Relaxed point defects in SiN2 (Pa-3)

Each is one defect in a periodic cell, named by the atoms that it adds and removes. Nearby atoms may have rearranged, and its site needn't be the most stable one. Unless it was free, the lattice is the bulk crystal's, which may come from another functional.

Al in place of one Si atom (AlN160Si79, charge -1), relaxed in r2SCAN:
240
Lattice="4.4401 8.8802 8.8802 8.8802 -4.4401 8.8802 4.4401 8.8802 -8.8802" pbc="T T T"
N 4.887 8.432 -7.033
N 4.865 7.078 -4.855
N 6.238 9.307 -4.858
Si 6.659 6.659 -4.442
Si 4.439 8.879 -4.442
Si 6.657 11.098 -4.443
N 4.014 6.231 -4.006
N 8.455 6.235 -4.014
N 7.087 8.454 -4.01
N 7.085 12.894 -4.015
N 4.866 4.015 -2.645
N 6.236 6.235 -2.644
N 4.865 8.454 -2.643
N 9.303 8.457 -2.646
N 6.234 10.674 -2.644
Si 6.661 4.441 -2.22
Si 4.441 6.658 -2.219
Si 8.884 6.66 -2.218
Si 6.659 8.88 -2.22
Si 8.879 11.101 -2.221
Si 6.663 13.323 -2.218
N 2.647 2.652 -1.798
N 4.015 4.864 -1.794
N 8.45 4.866 -1.796
N 7.086 7.086 -1.793
N 8.453 9.307 -1.794
N 7.084 11.525 -1.794
N 8.453 13.739 -1.798
N 4.869 2.647 -0.425
N 6.233 4.866 -0.424
N 10.657 4.863 -0.419
N 4.866 7.086 -0.424
N 9.305 7.087 -0.423
N 6.234 9.307 -0.425
N 10.671 9.313 -0.425
N 9.304 11.525 -0.425
Al 0 0 0
Si 2.216 2.205 -0.005
Si 6.66 2.22 0
Si 4.437 4.438 0
Si 8.882 4.441 0.001
Si 6.661 6.66 0.001
Si 11.113 6.658 0.007
Si 4.44 8.88 0
Si 8.88 8.879 0
Si 6.66 11.102 0.001
Si 8.88 13.323 0.001
N 4.021 1.798 0.427
N 2.645 4.014 0.424
N 7.084 4.016 0.426
N 11.474 3.994 0.448
N 4.015 6.235 0.426
N 8.451 6.237 0.426
N 12.873 6.286 0.447
N 7.084 8.456 0.426
N 11.519 8.464 0.425
N 8.455 10.674 0.425
N 7.083 12.891 0.426
N 8.461 15.097 0.423
N 1.794 1.794 1.794
N 6.234 1.794 1.795
N 4.864 4.015 1.795
N 9.295 4.016 1.802
N 6.234 6.235 1.795
N 10.671 6.236 1.801
N 4.865 8.455 1.793
N 9.304 8.456 1.795
N 6.235 10.675 1.795
N 10.676 10.676 1.797
N 9.307 12.892 1.797
N 10.681 15.111 1.796
Si 2.206 -0.005 2.216
Si 4.437 2.217 2.217
Si 8.882 2.222 2.22
Si 6.658 4.439 2.222
Si 11.102 4.433 2.208
Si 4.44 6.659 2.221
Si 8.882 6.659 2.22
Si 13.315 6.656 2.206
Si 6.661 8.881 2.221
Si 11.101 8.879 2.218
Si 8.881 11.102 2.22
Si 6.663 13.323 2.22
Si 11.101 13.323 2.219
Si 8.887 15.553 2.219
N 4.014 0.423 2.645
N 2.645 2.645 2.645
N 7.084 2.644 2.646
N 11.525 2.64 2.649
N 4.013 4.865 2.645
N 8.446 4.866 2.649
N 7.085 7.085 2.646
N 8.455 9.307 2.645
N 12.895 9.309 2.648
N 7.085 11.526 2.646
N 11.526 11.527 2.647
N 8.458 13.745 2.646
N 11.532 15.961 2.647
N 12.897 4.859 2.664
N 11.521 7.087 2.652
N 6.234 0.427 4.014
N 10.675 0.425 4.015
N 4.864 2.646 4.014
N 9.304 2.645 4.016
N 6.234 4.865 4.016
N 10.674 4.863 4.015
N 4.866 7.084 4.01
N 9.305 7.085 4.015
N 13.744 7.085 4.015
N 6.237 9.307 4.011
N 10.675 9.306 4.015
N 9.307 11.525 4.015
N 13.746 11.525 4.016
N 10.676 13.743 4.016
Si 4.438 0 4.438
Si 8.88 0 4.442
Si 6.659 2.221 4.439
Si 11.101 2.22 4.438
Si 4.439 4.442 4.441
Si 8.882 4.441 4.44
Si 6.66 6.663 4.443
Si 11.101 6.657 4.437
Si 4.441 8.881 4.443
Si 8.879 8.88 4.44
Si 13.322 8.878 4.439
Si 6.66 11.1 4.443
Si 11.101 11.099 4.441
Si 8.88 13.32 4.439
Si 13.322 13.32 4.443
N 7.085 -0.423 4.864
N 4.015 1.795 4.865
N 8.453 1.795 4.866
N 7.085 4.015 4.866
N 11.523 4.013 4.87
N 4.016 6.235 4.865
N 8.455 6.235 4.865
N 12.895 6.236 4.87
N 7.086 8.458 4.865
N 11.526 8.455 4.865
N 8.457 10.675 4.864
N 12.896 10.674 4.867
N 7.085 12.896 4.865
N 11.526 12.893 4.866
N 6.228 -2.641 6.234
N 9.303 -0.425 6.234
N 6.234 1.793 6.234
N 10.675 1.794 6.235
N 4.865 4.011 6.233
N 9.306 4.013 6.235
N 6.239 6.233 6.228
N 10.675 6.235 6.234
N 4.863 8.461 6.217
N 9.314 8.454 6.231
N 13.747 8.455 6.235
N 6.236 10.681 6.231
N 10.676 10.676 6.235
N 15.115 10.675 6.235
N 13.746 12.897 6.235
Si 8.873 -2.233 6.662
Si 6.659 -0.003 6.661
Si 11.097 -0.003 6.661
Si 8.88 2.218 6.66
Si 6.66 4.441 6.662
Si 11.099 4.44 6.659
Si 4.445 6.664 6.675
Si 8.878 6.661 6.66
Si 13.32 6.661 6.659
Si 6.659 8.888 6.673
Si 11.102 8.881 6.659
Si 8.879 11.098 6.66
Si 13.323 11.103 6.663
Si 15.555 13.326 6.664
N 7.08 -1.791 7.085
N 8.453 0.429 7.083
N 7.085 2.645 7.084
N 11.526 2.645 7.086
N 8.456 4.864 7.085
N 12.895 4.865 7.087
N 7.089 7.085 7.08
N 11.526 7.085 7.085
N 8.465 9.304 7.079
N 12.896 9.305 7.086
N 11.526 11.526 7.085
N 15.966 11.526 7.086
N 4.888 7.034 8.434
N 6.287 9.326 8.432
N 9.299 -1.777 8.457
N 10.677 0.429 8.455
N 9.306 2.646 8.455
N 6.241 4.856 8.455
N 10.677 4.864 8.454
N 9.309 7.083 8.454
N 13.745 7.085 8.454
N 10.677 9.305 8.454
N 15.115 9.306 8.456
N 13.739 11.522 8.453
Si 8.88 -0.003 8.88
Si 6.66 2.22 8.88
Si 11.101 2.218 8.88
Si 8.88 4.441 8.88
Si 6.647 6.662 8.873
Si 11.099 6.66 8.879
Si 8.878 8.88 8.88
Si 13.323 8.882 8.88
Si 15.545 11.115 8.885
N 8.456 1.795 9.306
N 7.089 4.007 9.306
N 11.526 4.014 9.305
N 8.456 6.234 9.303
N 12.895 6.234 9.305
N 7.104 8.457 9.3
N 11.528 8.455 9.305
N 12.891 10.673 9.306
N 9.307 -0.419 10.679
N 10.676 1.795 10.674
N 9.307 4.013 10.675
N 10.674 6.235 10.674
N 9.31 8.454 10.677
N 13.746 8.456 10.675
N 15.114 10.668 10.679
Si 11.097 -0.003 11.098
Si 8.881 2.22 11.101
Si 11.101 4.44 11.1
Si 8.877 6.661 11.098
Si 13.319 6.662 11.099
Si 11.1 8.88 11.1
N 11.526 2.646 11.524
N 8.458 4.864 11.526
N 12.896 4.866 11.524
N 11.524 7.085 11.524
N 12.894 9.306 11.525
N 10.675 0.426 12.896
N 10.673 4.866 12.891
N 9.306 7.085 12.894
N 13.746 7.089 12.887
Si 11.103 2.222 13.323
Si 11.102 6.661 13.322
N 11.522 4.013 13.738
N 12.895 6.242 13.736
N 12.874 4.888 15.914
